Relaxed crystal structures

Cu2SO4 (Fddd), relaxed in PBE:
{"group": "Fddd", "origin": 2, "cell": {"a": 4.692, "b": 16.076, "c": 10.782}, "sites": [["Cu", "16f", 0.125, 0.4214, 0.125], ["S", "8a", 0.125, 0.125, 0.125], ["O", "32h", 0.0571, 0.3194, 0.4539]]}

Ag2SO4 (Fddd), relaxed in PBE:
{"group": "Fddd", "origin": 2, "cell": {"a": 5.689, "b": 11.836, "c": 12.266}, "sites": [["Ag", "16f", 0.125, 0.4225, 0.125], ["S", "8a", 0.125, 0.125, 0.125], ["O", "32h", 0.0252, 0.3002, 0.4455]]}

Cu2WO4 (I41/amd), relaxed in PBE:
{"group": "I4_1/amd", "origin": 2, "cell": {"a": 6.498, "c": 10.739}, "sites": [["Cu", "8e", 0, 0.25, 0.2406], ["W", "4a", 0, 0.75, 0.125], ["O", "16h", 0, 0.0294, 0.7744]]}

Cu2MoO4 (I41/amd), relaxed in PBE:
{"group": "I4_1/amd", "origin": 2, "cell": {"a": 6.476, "c": 10.596}, "sites": [["Cu", "8e", 0, 0.25, 0.2395], ["Mo", "4a", 0, 0.75, 0.125], ["O", "16h", 0, 0.0296, 0.7736]]}

Ag2MoO4 (Fddd), relaxed in PBE:
{"group": "Fddd", "origin": 2, "cell": {"a": 8.925, "b": 10.59, "c": 10.791}, "sites": [["Ag", "16f", 0.125, 0.4816, 0.125], ["Mo", "8a", 0.125, 0.125, 0.125], ["O", "32h", -0.0125, 0.2739, 0.4684]]}

Ag2TeO4 (Fddd), relaxed in PBE:
{"group": "Fddd", "origin": 2, "cell": {"a": 6.425, "b": 11.597, "c": 12.798}, "sites": [["Ag", "16f", 0.125, 0.4388, 0.125], ["Te", "8a", 0.125, 0.125, 0.125], ["O", "32h", 0.0354, 0.2769, 0.4572]]}

Au2MoO4 (I41/amd), relaxed in PBE:
{"group": "I4_1/amd", "origin": 2, "cell": {"a": 6.804, "c": 12.814}, "sites": [["Au", "8e", 0, 0.25, 0.2131], ["Mo", "4a", 0, 0.75, 0.125], ["O", "16h", 0, 0.0419, 0.7903]]}

Au2CrO4 (I41/amd), relaxed in PBE:
{"group": "I4_1/amd", "origin": 2, "cell": {"a": 6.583, "c": 11.521}, "sites": [["Au", "8e", 0, 0.25, 0.2169], ["Cr", "4a", 0, 0.75, 0.125], ["O", "16h", 0, 0.0496, 0.786]]}

Cu2CrO4 (I41/amd), relaxed in PBE:
{"group": "I4_1/amd", "origin": 2, "cell": {"a": 6.281, "c": 9.832}, "sites": [["Cu", "8e", 0, 0.25, 0.2277], ["Cr", "4a", 0, 0.75, 0.125], ["O", "16h", 0, 0.0378, 0.7719]]}

Cr2SiO4 (Fddd), relaxed in PBE:
{"group": "Fddd", "origin": 2, "cell": {"a": 5.746, "b": 9.977, "c": 11.039}, "sites": [["Cr", "16f", 0.125, 0.5034, 0.125], ["Si", "8a", 0.125, 0.125, 0.125], ["O", "32h", 0.0472, 0.2732, 0.451]]}

Ag2CrO4 (Fddd), relaxed in PBE:
{"group": "Fddd", "origin": 2, "cell": {"a": 6.771, "b": 10.424, "c": 11.893}, "sites": [["Ag", "16f", 0.125, 0.4709, 0.125], ["Cr", "8a", 0.125, 0.125, 0.125], ["O", "32h", 0.0176, 0.2803, 0.454]]}
